Relaxed structures: F-43m ZnTe(110) on Pnma GeSe(001)

3 cells of ZnTe(110) on 2 of GeSe(001), with [1-1-2] along [010]; the film is strained by +3.5% and +1.6% in the plane and −1.4% along its normal. The learned potential PET-MAD placed the film on the substrate, for up to three pairs of terminations. DFT then relaxed up to 6 Å on each side of the interface, with the rest of the substrate held and the rest of the film rigid, and the same atoms of each slab alone.

The strained slab of F-43m ZnTe(110) alone (27 Te and 27 Zn atoms), relaxed in r2SCAN+rVV10:
54
Lattice="7.5709 0 0 0 10.9043 0 0 0 30.24" pbc="T T F"
Te 1.969 1.312 6.508
Te 4.49 4.949 6.508
Te 7.013 8.582 6.505
Zn 4.202 2.453 7.208
Zn 6.724 6.087 7.207
Zn 1.677 9.72 7.209
Zn 0.8 2.169 8.709
Zn 3.321 5.802 8.709
Zn 5.846 9.437 8.709
Te 5.873 1.224 8.781
Te 0.824 4.859 8.78
Te 3.349 8.492 8.779
Te 2.07 1.23 10.872
Zn 4.572 2.172 10.902
Te 4.591 4.866 10.872
Zn 7.096 5.808 10.902
Te 7.116 8.5 10.871
Zn 2.049 9.442 10.902
Te 5.867 1.223 12.999
Zn 0.797 2.165 13
Te 0.82 4.858 12.999
Zn 3.321 5.8 13
Te 3.343 8.493 12.999
Zn 5.845 9.435 13
Te 2.082 1.223 15.12
Zn 4.583 2.165 15.121
Te 4.605 4.858 15.12
Zn 7.106 5.8 15.121
Te 7.129 8.493 15.12
Zn 2.059 9.435 15.121
Te 5.867 1.223 17.241
Zn 0.797 2.165 17.242
Te 0.82 4.858 17.241
Zn 3.321 5.8 17.242
Te 3.343 8.493 17.241
Zn 5.845 9.435 17.242
Zn 4.574 2.172 19.338
Zn 7.098 5.806 19.338
Zn 2.051 9.441 19.338
Te 2.071 1.23 19.37
Te 4.594 4.865 19.37
Te 7.118 8.5 19.37
Te 5.872 1.224 21.462
Zn 0.8 2.168 21.533
Te 0.825 4.858 21.462
Zn 3.323 5.803 21.533
Te 3.348 8.493 21.462
Zn 5.847 9.437 21.533
Zn 4.203 2.452 23.034
Zn 6.726 6.087 23.034
Zn 1.679 9.721 23.034
Te 1.967 1.315 23.735
Te 4.49 4.95 23.735
Te 7.014 8.585 23.735
